Relaxed point defects in MgSiAl2N4 (I-42m)

Each is one defect in a periodic cell, named by the atoms that it adds and removes. Nearby atoms may have rearranged, and its site needn't be the most stable one. Unless it was free, the lattice is the bulk crystal's, which may come from another functional.

One interstitial N atom (Al20Mg10N41Si10, charge -3), loosely relaxed in r2SCAN:
81
Lattice="-4.4655 0 8.417 -8.931 4.4655 0 -6.6983 -6.6983 -4.2085" pbc="T T T"
N -12.386 -3.418 -3.18
N -14.4 -1.003 -3.14
Al -11.169 -0.034 -2.164
Al -6.715 -4.47 -2.109
Al -11.195 -4.447 -2.134
Al -13.417 -2.252 -2.104
Al -8.935 -2.241 -2.121
N -10.229 1.284 -1.391
N -14.677 -3.225 -1.078
N -10.18 -3.245 -1.103
N -5.742 -3.242 -1.065
N -12.149 -1.272 -1.067
N -7.683 -1.26 -1.083
N -7.709 -5.663 -1.023
N -3.19 -1.286 -1.04
Mg -8.935 -4.418 0.024
Si -11.161 -2.284 -0.002
Si -15.64 -2.229 -0.012
Si -6.699 -2.233 0.003
Mg -13.417 -0.014 -0.009
Mg -8.939 0.007 -0.037
Mg -4.447 -0.035 -0.015
Si -6.651 2.231 -0.011
Si -11.047 2.097 0.125
N -12.204 -3.259 1.029
N -10.031 1.081 1.001
N -3.267 1.294 1.037
N -10.223 3.471 1.05
N -10.163 -5.672 1.074
N -7.66 -3.223 1.084
N -10.154 -1.47 1.08
N -14.652 -1.249 1.069
N -5.748 -1.222 1.064
N -12.415 1.282 1.06
N -7.488 1.255 1.077
Al -11.071 0.104 2.025
Al -9.051 2.14 2.014
Al -11.183 -4.443 2.097
Al -8.908 -2.254 2.144
Al -17.86 -2.217 2.105
Al -13.378 -2.218 2.086
Al -4.535 -2.209 2.126
Al -15.613 0.011 2.122
Al -6.692 0.003 2.127
Al -2.263 0.075 2.102
N -12.397 -5.427 3.145
N -14.376 -3.47 3.117
N -16.882 -0.978 3.146
N -12.389 -0.975 3.117
N -9.936 -3.498 3.165
N -7.927 -1 3.203
N -3.501 -0.942 3.156
N -14.423 1.002 3.211
N -5.446 1.02 3.157
N -9.923 1.009 3.45
Mg -11.162 -6.69 4.192
Si -13.402 -4.458 4.191
Si -8.961 -4.48 4.216
Mg -15.615 -2.231 4.163
Mg -11.147 -2.201 4.2
Si -13.378 -0.006 4.194
Si -4.463 0.05 4.216
Mg -6.757 2.208 4.183
Mg -11.185 2.274 4.225
Si -8.917 -0.016 4.305
Mg -6.692 -2.242 4.35
N -14.37 -1.032 5.225
N -12.388 0.975 5.249
N -12.408 -3.478 5.253
N -8 -3.519 5.271
N -9.891 -1.048 5.337
N -5.418 -0.923 5.273
N -7.886 0.959 5.336
N -9.921 3.509 5.284
Al -11.143 0 6.294
Al -13.383 2.234 6.258
Al -8.917 2.223 6.279
Al -8.901 -2.267 6.375
Al -6.676 -0.033 6.377
N -10.145 1.252 7.317
N -12.133 3.217 7.336

One interstitial N atom (Al20Mg10N41Si10, charge +2, atomic moments summing to 0.7 μB), loosely relaxed in r2SCAN:
81
Lattice="-4.4655 0 8.417 -8.931 4.4655 0 -6.6983 -6.6983 -4.2085" pbc="T T T"
N -12.316 -3.575 -3.142
N -14.37 -1.729 -3.133
Al -11.087 -4.528 -2.082
Al -8.967 -2.182 -2.097
Al -11.16 -0.005 -2.113
Al -6.909 -4.272 -1.972
Al -13.183 -2.572 -1.885
N -7.664 -5.702 -1.066
N -5.707 -3.199 -1.059
N -12.161 -1.26 -1.078
N -7.69 -1.232 -1.06
N -3.219 -1.245 -1.056
N -10.189 1.246 -1.074
N -14.626 -3.283 -0.977
N -10.165 -3.22 -1.049
Mg -8.945 -4.464 0.049
Si -15.619 -2.23 0.026
Si -11.139 -2.226 0.013
Si -6.695 -2.193 0.014
Mg -13.402 -0.006 -0.004
Mg -8.925 0.031 -0.011
Mg -4.457 0.006 0.002
Si -11.191 2.202 0.005
Si -6.673 2.196 0.009
N -10.178 -1.207 1.038
N -10.171 -5.71 1.087
N -12.148 -3.203 1.054
N -7.674 -3.201 1.053
N -14.636 -1.235 1.064
N -5.701 -1.227 1.067
N -12.174 1.235 1.06
N -3.177 1.224 1.057
N -7.679 1.251 1.071
N -10.199 3.176 1.087
Al -8.903 -2.145 2.042
Al -11.164 -4.448 2.079
Al -17.856 -2.232 2.098
Al -13.398 -2.224 2.105
Al -4.461 -2.221 2.109
Al -15.592 0.027 2.079
Al -11.174 0.012 2.106
Al -6.68 0.017 2.113
Al -2.222 -0.017 2.113
Al -8.927 2.21 2.12
N -12.402 -5.426 3.137
N -14.394 -3.475 3.132
N -9.914 -3.386 3.058
N -16.88 -0.95 3.141
N -12.421 -0.977 3.134
N -7.928 -0.97 3.145
N -9.927 0.985 3.15
N -3.468 -0.987 3.162
N -14.387 1.005 3.15
N -5.437 0.985 3.173
Si -8.792 -4.224 4.01
Si -13.412 -4.449 4.198
Mg -15.629 -2.235 4.207
Mg -11.18 -2.193 4.189
Mg -6.658 -2.181 4.203
Si -13.4 0.005 4.199
Si -8.942 -0.002 4.202
Si -4.449 -0.003 4.225
Mg -11.158 2.23 4.216
Mg -6.685 2.158 4.304
N -10.068 -5.007 5.135
N -12.467 -3.411 5.253
N -7.944 -3.449 5.265
N -14.406 -0.969 5.257
N -9.924 -0.99 5.262
N -5.436 -0.974 5.312
N -12.404 0.976 5.264
N -7.97 0.969 5.289
N -9.919 3.49 5.278
Al -8.944 -2.193 6.318
Al -11.161 -0.002 6.307
Al -6.732 0.001 6.302
Al -13.391 2.189 6.287
Al -8.942 2.231 6.314
N -10.174 1.234 7.346
N -12.118 3.203 7.353
Mg -4.686 -0.224 8.199

One interstitial N atom (Al20Mg10N41Si10, charge -2, atomic moments summing to 0.7 μB), relaxed in r2SCAN:
81
Lattice="-4.4655 0 8.417 -8.931 4.4655 0 -6.6983 -6.6983 -4.2085" pbc="T T T"
N -12.384 -3.425 -3.168
N -14.392 -0.994 -3.136
Al -11.19 -4.45 -2.121
Al -6.712 -4.465 -2.108
Al -13.409 -2.243 -2.103
Al -8.931 -2.246 -2.116
Al -11.16 -0.029 -2.127
N -10.203 1.266 -1.251
N -14.672 -3.222 -1.088
N -10.175 -3.246 -1.092
N -5.729 -3.233 -1.072
N -12.146 -1.266 -1.053
N -7.672 -1.267 -1.084
N -7.706 -5.664 -1.025
N -3.204 -1.273 -1.04
Mg -8.935 -4.431 0.03
Si -11.161 -2.29 -0.002
Si -15.641 -2.23 -0.015
Si -6.69 -2.238 0.002
Mg -8.866 -0.062 0.033
Mg -13.423 -0.008 -0.011
Mg -4.455 -0.022 -0.007
Si -6.643 2.237 -0.009
Si -11.109 2.167 0.136
N -12.196 -3.258 1.037
N -10.034 1.093 0.952
N -3.266 1.291 1.045
N -10.169 -5.687 1.083
N -7.659 -3.226 1.08
N -10.156 -1.454 1.08
N -14.65 -1.252 1.064
N -5.744 -1.224 1.066
N -12.398 1.285 1.074
N -7.495 1.252 1.075
N -10.229 3.462 1.066
Al -11.11 0.051 1.988
Al -8.994 2.185 1.981
Al -11.183 -4.452 2.105
Al -8.911 -2.268 2.14
Al -17.857 -2.226 2.108
Al -13.386 -2.226 2.087
Al -4.539 -2.207 2.136
Al -15.615 0.002 2.119
Al -6.678 0.006 2.13
Al -2.269 0.083 2.118
N -12.413 -5.433 3.141
N -14.384 -3.468 3.123
N -16.876 -0.983 3.15
N -12.397 -0.977 3.113
N -9.928 -3.5 3.169
N -7.933 -0.994 3.173
N -3.504 -0.949 3.16
N -14.422 0.997 3.205
N -5.447 1.013 3.169
N -9.93 1.004 3.307
Mg -11.167 -6.676 4.194
Si -13.409 -4.458 4.194
Si -8.945 -4.478 4.222
Mg -15.611 -2.225 4.183
Mg -11.156 -2.209 4.194
Si -13.381 -0.005 4.195
Si -8.93 -0.006 4.249
Si -4.467 0.034 4.228
Mg -6.75 2.218 4.184
Mg -11.179 2.258 4.196
Mg -6.705 -2.233 4.296
N -14.366 -1.015 5.249
N -12.41 -3.48 5.252
N -7.969 -3.507 5.279
N -9.901 -1.021 5.301
N -5.435 -0.954 5.283
N -12.392 0.981 5.256
N -7.918 0.968 5.301
N -9.925 3.493 5.271
Al -11.147 -0.001 6.298
Al -13.38 2.23 6.291
Al -8.92 2.231 6.286
Al -8.91 -2.25 6.353
Al -6.695 -0.023 6.358
N -10.147 1.251 7.319
N -12.135 3.217 7.352

One interstitial Al atom (Al21Mg10N40Si10, charge +3), relaxed in r2SCAN:
81
Lattice="-4.4655 0 8.417 -8.931 4.4655 0 -6.6983 -6.6983 -4.2085" pbc="T T T"
N -12.391 -3.517 -3.157
N -14.379 -0.984 -3.073
Al -11.154 -4.491 -2.103
Al -6.762 -4.439 -2.14
Al -13.364 -2.303 -2.133
Al -8.93 -2.253 -2.092
Al -11.116 -0.021 -2.114
N -7.667 -5.694 -1.053
N -10.157 -3.249 -1.07
N -5.782 -3.147 -1.137
N -12.081 -1.317 -1.12
N -7.711 -1.226 -1.075
N -14.616 -3.207 -1.041
N -3.241 -1.255 -1.05
N -10.19 1.229 -1.045
Mg -13.412 -0.01 -0.607
Mg -8.955 -4.483 -0.01
Si -11.13 -2.269 -0.012
Si -15.616 -2.223 -0.021
Si -6.728 -2.204 -0.02
Mg -8.908 0.007 -0.007
Mg -4.474 0.035 -0.024
Si -11.175 2.23 -0.021
Si -6.698 2.219 -0.002
Mg -8.936 4.453 0.037
N -7.711 -3.207 1.046
N -5.74 -1.211 1.042
N -10.164 -5.72 1.086
N -12.113 -3.261 1.057
N -16.566 -3.165 1.088
N -10.149 -1.265 1.053
N -14.554 -1.16 1.071
N -12.239 1.168 1.066
N -3.212 1.223 1.072
N -7.693 1.255 1.07
N -10.218 3.177 1.086
Al -13.397 0.007 1.852
Al -11.137 -4.5 2.132
Al -13.374 -2.454 2.108
Al -17.876 -2.247 2.128
Al -8.93 -2.237 2.122
Al -4.483 -2.004 2.114
Al -15.847 0.008 2.121
Al -10.945 -0.001 2.113
Al -6.717 0.023 2.112
Al -2.221 0.009 2.116
Al -8.909 2.251 2.11
N -12.427 -0.949 3.078
N -14.362 0.965 3.087
N -12.397 -5.468 3.166
N -14.403 -3.521 3.16
N -9.909 -3.483 3.173
N -16.905 -1.011 3.2
N -7.946 -0.99 3.152
N -3.445 -0.96 3.186
N -9.88 1.029 3.175
N -5.444 0.967 3.15
Si -13.401 -4.5 4.219
Mg -15.629 -2.266 4.22
Mg -11.157 -2.24 4.211
Mg -6.717 -2.217 4.235
Si -8.905 0.011 4.225
Si -4.465 0.013 4.241
Mg -6.682 2.195 4.197
Mg -11.134 2.265 4.243
Si -8.951 -4.469 4.259
Si -13.383 0.009 4.325
N -12.435 -3.459 5.234
N -9.944 -0.958 5.238
N -7.944 -3.489 5.321
N -14.372 -1.004 5.258
N -5.452 -1.002 5.277
N -12.406 1.013 5.285
N -7.928 0.981 5.289
Al -8.956 -2.167 6.278
Al -11.163 0.004 6.323
Al -6.687 -0.004 6.329
Al -8.938 2.214 6.31
Al -13.403 2.253 6.347
N -10.19 1.248 7.334
N -12.158 3.22 7.376

One interstitial Si atom (Al20Mg10N40Si11, charge +4), loosely relaxed in r2SCAN:
81
Lattice="-4.4655 0 8.417 -8.931 4.4655 0 -6.6983 -6.6983 -4.2085" pbc="T T T"
N -12.392 -3.518 -3.157
N -14.381 -0.985 -3.079
Al -11.156 -4.491 -2.103
Al -6.755 -4.434 -2.148
Al -13.359 -2.296 -2.14
Al -8.928 -2.258 -2.088
Al -11.13 -0.025 -2.112
N -7.662 -5.686 -1.053
N -10.16 -3.246 -1.072
N -5.779 -3.151 -1.135
N -12.088 -1.313 -1.115
N -7.709 -1.227 -1.078
N -14.609 -3.202 -1.04
N -3.252 -1.263 -1.046
N -10.197 1.219 -1.038
Mg -13.416 -0.01 -0.581
Mg -8.963 -4.48 -0.012
Si -11.131 -2.269 -0.016
Si -15.627 -2.234 -0.048
Si -6.727 -2.204 -0.024
Mg -8.901 0.003 -0.007
Mg -4.476 0.044 -0.025
Si -11.166 2.24 -0.044
Si -6.698 2.222 -0.003
Mg -8.939 4.451 0.038
N -7.709 -3.207 1.043
N -5.741 -1.21 1.04
N -10.163 -5.724 1.084
N -12.11 -3.263 1.055
N -16.542 -3.141 1.097
N -10.152 -1.264 1.052
N -14.484 -1.093 1.118
N -12.308 1.102 1.112
N -3.21 1.224 1.074
N -7.695 1.258 1.069
N -10.239 3.157 1.094
Si -13.395 0.008 1.909
Al -11.135 -4.507 2.131
Al -13.368 -2.478 2.103
Al -17.878 -2.241 2.133
Al -8.931 -2.238 2.118
Al -4.487 -1.978 2.109
Al -15.868 0.012 2.116
Al -10.921 -0.002 2.112
Al -6.72 0.028 2.11
Al -2.228 0.011 2.117
Al -8.907 2.245 2.111
N -12.456 -0.918 3.042
N -14.329 0.936 3.049
N -7.952 -0.986 3.145
N -5.441 0.961 3.148
N -12.399 -5.473 3.165
N -14.401 -3.518 3.161
N -9.906 -3.487 3.165
N -16.898 -1.012 3.201
N -3.441 -0.966 3.19
N -9.885 1.035 3.181
Si -13.398 -4.502 4.219
Mg -15.631 -2.273 4.222
Mg -11.143 -2.256 4.211
Mg -6.735 -2.201 4.236
Si -8.906 0.011 4.226
Si -4.466 0.012 4.242
Mg -6.677 2.188 4.193
Si -8.951 -4.471 4.255
Mg -11.126 2.274 4.257
Si -13.383 0.011 4.364
N -12.432 -3.454 5.227
N -9.951 -0.96 5.231
N -7.939 -3.487 5.309
N -14.376 -1.006 5.26
N -5.455 -1.011 5.273
N -12.404 1.017 5.289
N -7.928 0.979 5.288
Al -8.962 -2.175 6.272
Al -11.157 0.002 6.329
Al -6.688 -0.004 6.327
Al -8.93 2.213 6.313
Al -13.405 2.259 6.353
N -10.189 1.254 7.329
N -12.159 3.222 7.374

One interstitial Si atom (Al20Mg10N40Si11, charge +3, atomic moments summing to 0.4 μB), loosely relaxed in r2SCAN:
81
Lattice="-4.4655 0 8.417 -8.931 4.4655 0 -6.6983 -6.6983 -4.2085" pbc="T T T"
N -12.39 -3.512 -3.158
N -14.376 -0.985 -3.083
Al -6.758 -4.439 -2.153
Al -11.156 -4.487 -2.102
Al -13.362 -2.296 -2.134
Al -8.926 -2.258 -2.082
Al -11.128 -0.021 -2.107
N -5.786 -3.145 -1.171
N -10.166 -3.244 -1.066
N -12.1 -1.302 -1.102
N -7.703 -1.237 -1.068
N -7.657 -5.695 -1.045
N -14.608 -3.212 -1.043
N -3.239 -1.269 -1.042
N -10.182 1.223 -1.046
Mg -13.454 -0.008 -0.553
Mg -8.961 -4.482 -0.014
Si -11.137 -2.263 -0.006
Si -15.616 -2.246 -0.021
Si -6.709 -2.223 -0.014
Mg -8.902 -0.002 -0.004
Mg -4.466 0.038 -0.024
Si -11.153 2.227 -0.017
Si -6.695 2.222 -0.003
Mg -8.928 4.453 0.032
N -7.729 -3.203 1.039
N -5.745 -1.191 1.035
N -10.164 -5.725 1.081
N -12.109 -3.264 1.065
N -10.152 -1.265 1.059
N -14.524 -1.231 1.134
N -12.164 1.142 1.136
N -3.207 1.224 1.079
N -7.694 1.259 1.067
N -10.208 3.185 1.087
Si -13.485 0.104 1.817
Al -11.134 -4.504 2.131
Al -13.379 -2.455 2.104
Al -17.873 -2.245 2.124
Al -8.933 -2.235 2.121
Al -4.502 -2.007 2.089
Al -15.84 0.027 2.094
Al -10.94 0.008 2.11
Al -6.72 0.029 2.109
Al -2.22 0.006 2.119
Al -8.906 2.249 2.11
N -12.507 -0.873 2.986
N -7.944 -0.988 3.15
N -14.347 0.953 3.141
N -12.396 -5.472 3.167
N -14.402 -3.525 3.165
N -9.912 -3.481 3.172
N -16.893 -1 3.182
N -3.455 -0.971 3.174
N -9.873 1.03 3.184
N -5.444 0.967 3.15
Si -13.401 -4.502 4.217
Si -8.946 -4.47 4.25
Mg -15.627 -2.263 4.214
Mg -11.163 -2.235 4.195
Mg -6.723 -2.209 4.243
Si -8.902 0.011 4.226
Si -4.465 0.009 4.235
Mg -6.678 2.194 4.205
Mg -11.14 2.257 4.239
Si -13.396 0.017 4.353
N -12.435 -3.454 5.224
N -9.947 -0.961 5.228
N -7.939 -3.489 5.308
N -14.371 -1.016 5.271
N -5.448 -1.006 5.276
N -12.393 1.003 5.295
N -7.924 0.974 5.296
N -9.874 3.522 5.294
Al -8.956 -2.177 6.27
Al -11.155 -0.006 6.334
Al -6.683 -0.01 6.334
Al -13.398 2.25 6.347
Al -8.936 2.211 6.313
N -10.185 1.246 7.338
N -12.153 3.221 7.371

N in place of one Mg atom (Al20Mg9N41Si10, charge +1), loosely relaxed in r2SCAN:
80
Lattice="-4.4655 0 8.417 -8.931 4.4655 0 -6.6983 -6.6983 -4.2085" pbc="T T T"
N -12.418 -3.481 -3.136
N -14.312 -0.912 -3.047
Al -6.698 -4.469 -2.113
Al -11.18 -4.447 -2.081
Al -13.408 -2.229 -2.106
Al -8.932 -2.235 -2.096
Al -11.175 -0.034 -2.127
N -5.718 -3.207 -1.053
N -7.688 -1.239 -1.059
N -3.24 -1.241 -1.088
N -10.174 1.229 -1.082
N -7.686 -5.705 -1.039
N -14.642 -3.218 -1.035
N -10.171 -3.223 -1.05
N -12.143 -1.253 -1.043
Si -11.254 2.145 -0.146
Mg -13.371 -4.461 0.043
Mg -8.931 -4.446 0.042
Si -15.639 -2.234 0.035
Si -11.159 -2.242 0.019
Si -6.703 -2.228 0.008
Mg -13.41 -0.009 -0.009
Mg -8.927 -0.014 0.004
Mg -4.475 0.006 -0.001
Si -6.693 2.223 0.022
N -9.293 4.107 0.26
N -10.062 3.342 0.891
N -10.179 -5.72 1.074
N -12.136 -3.229 1.097
N -7.68 -3.211 1.081
N -14.639 -1.246 1.074
N -10.174 -1.24 1.072
N -5.704 -1.24 1.067
N -7.679 1.233 1.074
N -12.111 1.289 1.055
N -3.239 1.257 1.072
Al -13.388 -2.232 2.112
Al -8.937 -2.234 2.114
Al -4.467 -2.221 2.103
Al -15.628 -0.002 2.114
Al -11.152 -0.003 2.104
Al -6.689 -0.016 2.12
Al -11.15 -4.504 2.153
Al -17.899 -2.22 2.155
Al -2.29 0.13 2.186
Al -8.804 2.177 2.19
N -12.483 -5.455 3.132
N -12.402 -0.974 3.136
N -7.955 -0.979 3.149
N -3.452 -0.983 3.129
N -14.373 0.993 3.136
N -9.924 1.022 3.132
N -14.383 -3.478 3.154
N -9.919 -3.482 3.159
N -16.88 -0.983 3.157
N -5.453 0.985 3.156
Si -13.409 -4.458 4.229
Si -8.935 -4.468 4.219
Mg -15.638 -2.235 4.207
Mg -11.177 -2.239 4.2
Mg -6.7 -2.237 4.187
Si -13.393 0.001 4.202
Si -8.934 0.005 4.212
Si -4.463 0.004 4.217
Mg -11.163 2.245 4.237
N -5.455 -0.999 5.247
N -12.417 -3.481 5.276
N -7.931 -3.464 5.268
N -14.38 -0.992 5.262
N -9.936 -0.977 5.256
N -12.416 0.99 5.268
N -7.951 0.988 5.272
N -9.934 3.487 5.304
Al -8.967 -2.241 6.282
Al -11.175 0.005 6.312
Al -6.69 -0.012 6.291
Al -13.407 2.237 6.296
Al -8.934 2.235 6.323
N -12.157 3.149 7.346
N -10.181 1.249 7.361

N in place of one Mg atom (Al20Mg9N41Si10, charge +3), loosely relaxed in r2SCAN:
80
Lattice="-4.4655 0 8.417 -8.931 4.4655 0 -6.6983 -6.6983 -4.2085" pbc="T T T"
N -7.91 -3.51 -3.124
N -12.435 -3.445 -3.133
N -14.387 -1 -3.119
Al -11.184 -4.458 -2.088
Al -6.694 -4.478 -2.054
Al -8.932 -2.232 -2.098
Al -11.185 -0.065 -2.112
Al -13.408 -2.241 -2.049
N -10.182 -3.223 -1.071
N -7.691 -1.249 -1.061
N -3.254 -1.239 -1.091
N -10.195 1.225 -1.102
N -7.678 -5.722 -1.033
N -14.653 -3.221 -1.015
N -5.702 -3.237 -1.029
N -12.167 -1.259 -1.013
N -0.199 -0.194 -0.116
Si -11.19 2.218 -0.124
Mg -8.927 -4.448 -0.002
Si -11.158 -2.26 0.028
Si -6.709 -2.236 0.012
Mg -8.949 -0.021 -0.004
Mg -4.529 0.032 -0.027
Si -15.639 -2.236 0.055
Mg -13.374 0.012 0.067
Si -6.764 2.267 0.116
N -9.941 3.464 0.779
N -10.175 -5.725 1.028
N -12.122 -3.289 1.112
N -7.689 -3.223 1.079
N -14.626 -1.278 1.113
N -10.186 -1.248 1.075
N -5.718 -1.232 1.054
N -7.726 1.24 1.084
N -3.247 1.224 1.07
N -12.045 1.349 1.082
Al -11.076 -4.511 2.112
Al -13.344 -2.256 2.125
Al -17.896 -2.155 2.119
Al -8.94 -2.233 2.106
Al -4.456 -2.194 2.096
Al -15.62 -0.003 2.106
Al -11.126 0.019 2.121
Al -6.711 -0.018 2.117
Al -2.22 0.073 2.113
Al -8.87 2.252 2.133
N -14.259 -3.609 3.149
N -12.388 -0.964 3.146
N -3.426 -0.971 3.107
N -14.369 0.999 3.121
N -5.464 0.985 3.129
N -9.922 -3.493 3.161
N -16.873 -1 3.161
N -7.972 -0.982 3.16
N -9.905 1.052 3.15
N -12.142 -5.843 3.352
Si -8.938 -4.483 4.185
Mg -15.595 -2.269 4.181
Mg -6.736 -2.272 4.161
Mg -11.161 -2.224 4.215
Si -13.399 0.014 4.196
Si -8.936 0.019 4.222
Si -4.456 0.001 4.161
Mg -6.689 2.219 4.229
Mg -11.166 2.254 4.228
Si -13.367 -4.516 4.325
N -14.379 -1 5.25
N -5.47 -1.003 5.195
N -7.996 -3.528 5.299
N -9.941 -0.947 5.291
N -12.433 1.031 5.282
N -7.934 0.989 5.319
N -9.956 3.493 5.35
Al -13.503 2.218 6.25
Al -8.988 -2.241 6.307
Al -6.718 -0.097 6.25
Al -11.216 0.023 6.318
Al -8.94 2.236 6.334
N -10.317 1.377 7.353
N -12.535 3.479 7.561

N in place of one Mg atom (Al20Mg9N41Si10, charge -1), loosely relaxed in r2SCAN:
80
Lattice="-4.4655 0 8.417 -8.931 4.4655 0 -6.6983 -6.6983 -4.2085" pbc="T T T"
N -14.369 -0.998 -3.271
N -12.409 -3.494 -3.14
Al -11.168 -4.478 -2.093
Al -6.75 -4.499 -2.138
Al -13.424 -2.294 -2.113
Al -8.94 -2.233 -2.105
Al -11.167 -0.005 -2.099
N -7.686 -5.725 -1.078
N -5.728 -3.259 -1.106
N -14.653 -3.237 -1.056
N -10.182 -3.219 -1.067
N -12.183 -1.268 -1.094
N -7.686 -1.253 -1.072
N -3.234 -1.268 -1.06
N -10.191 1.233 -1.063
Mg -8.938 -4.483 -0.015
Si -6.699 -2.251 -0.022
Si -15.646 -2.247 0.005
Si -11.18 -2.247 0.001
Mg -13.415 -0.026 -0.021
Mg -8.932 0.007 -0.012
Mg -4.451 -0.017 0.008
Si -11.175 2.217 0.022
Si -6.684 2.202 0.011
N -10.177 -5.707 1.03
N -7.686 -3.229 1.043
N -5.715 -1.267 1.047
N -10.184 -1.237 1.042
N -12.2 1.195 1.045
N -12.14 -3.228 1.08
N -14.641 -1.254 1.052
N -7.682 1.227 1.067
N -3.232 1.25 1.073
N -10.264 3.124 1.123
Al -13.399 -2.243 2.109
Al -8.93 -2.219 2.08
Al -4.464 -2.246 2.098
Al -15.608 0.001 2.086
Al -11.175 0.001 2.101
Al -6.7 -0.011 2.102
Al -2.208 -0.032 2.057
Al -8.956 2.249 2.066
Al -11.134 -4.544 2.181
Al -17.932 -2.192 2.174
N -12.513 -5.363 3.102
N -9.9 -3.44 3.133
N -16.837 -0.959 3.13
N -7.942 -0.996 3.144
N -3.498 -0.989 3.135
N -5.467 0.98 3.146
N -14.43 -3.447 3.158
N -12.417 -0.988 3.155
N -14.389 0.99 3.153
N -9.923 0.973 3.15
N -10.608 -6.168 4.029
Si -8.88 -4.415 4.139
Si -13.436 -4.453 4.207
Mg -15.65 -2.22 4.217
Mg -11.169 -2.233 4.2
Mg -6.686 -2.22 4.223
Si -13.399 0.006 4.218
Si -8.935 -0.003 4.21
Si -4.465 -0.003 4.206
Mg -6.7 2.216 4.242
Mg -11.171 2.25 4.205
N -12.426 -3.476 5.263
N -7.941 -3.478 5.274
N -14.389 -0.986 5.277
N -9.925 -0.998 5.268
N -5.45 -0.979 5.286
N -12.42 0.996 5.285
N -7.955 0.972 5.285
N -9.941 3.496 5.286
Al -8.937 -2.236 6.309
Al -11.163 0.002 6.309
Al -8.95 2.238 6.315
Al -6.681 -0.007 6.361
Al -13.404 2.269 6.366
N -12.066 3.153 7.339
N -10.159 1.211 7.366

N in place of one Mg atom (Al20Mg9N41Si10, charge -3), loosely relaxed in r2SCAN:
80
Lattice="-4.4655 0 8.417 -8.931 4.4655 0 -6.6983 -6.6983 -4.2085" pbc="T T T"
N -15.088 -1.7 -3.328
N -12.428 -3.5 -3.175
N -14.004 -0.617 -2.947
Al -6.739 -4.655 -2.233
Al -13.582 -2.286 -2.228
Al -11.176 -4.463 -2.126
Al -8.932 -2.261 -2.129
Al -11.18 -0.014 -2.124
N -10.169 -3.238 -1.071
N -5.756 -3.21 -1.088
N -12.144 -1.296 -1.093
N -3.239 -1.271 -1.066
N -7.711 -1.242 -1.077
N -10.193 1.223 -1.078
N -7.729 -5.728 -0.979
N -14.655 -3.281 -0.972
Mg -13.445 -0.057 -0.122
Mg -8.946 -4.478 0.021
Si -15.653 -2.264 0.026
Si -11.176 -2.244 -0.019
Si -6.706 -2.237 -0.026
Mg -8.947 0.016 -0.014
Mg -4.443 -0.025 0.007
Si -11.186 2.199 0.002
Si -6.717 2.219 -0.048
N -14.641 -1.254 1.05
N -10.18 -1.244 1.04
N -12.224 1.169 1.008
N -7.697 1.244 1.046
N -10.19 -5.715 1.066
N -12.13 -3.219 1.074
N -7.693 -3.207 1.055
N -5.726 -1.246 1.061
N -3.225 1.246 1.058
N -10.302 3.099 1.115
Al -2.171 -0.013 2.048
Al -8.95 2.294 2.049
Al -13.407 -2.245 2.092
Al -8.939 -2.213 2.074
Al -4.455 -2.25 2.069
Al -15.615 -0.004 2.06
Al -11.189 -0.004 2.076
Al -6.71 0.024 2.083
Al -11.177 -4.524 2.159
Al -17.926 -2.252 2.155
N -12.548 -5.372 3.017
N -9.893 -3.46 3.117
N -14.442 -3.445 3.141
N -16.867 -0.955 3.105
N -12.411 -1.01 3.137
N -7.951 -0.973 3.112
N -3.498 -0.984 3.126
N -14.377 0.976 3.116
N -9.941 0.974 3.126
N -5.463 0.993 3.139
Mg -6.633 -2.167 4.139
Si -13.417 -4.479 4.161
Si -8.803 -4.338 4.161
Mg -11.169 -2.269 4.2
Mg -15.681 -2.224 4.206
Si -13.403 -0.018 4.188
Si -8.956 -0.004 4.185
Si -4.463 0.004 4.202
Mg -11.176 2.247 4.203
Mg -6.692 2.21 4.267
N -12.423 -3.5 5.239
N -7.809 -3.345 5.215
N -14.394 -1.005 5.249
N -9.936 -1.012 5.24
N -12.427 0.961 5.243
N -5.45 -0.982 5.254
N -7.975 0.948 5.26
N -9.937 3.467 5.299
Al -8.939 -2.25 6.294
Al -11.17 -0.01 6.293
Al -6.687 -0.017 6.338
Al -13.407 2.246 6.327
Al -8.949 2.21 6.311
N -12.081 3.085 7.232
N -10.151 1.177 7.358
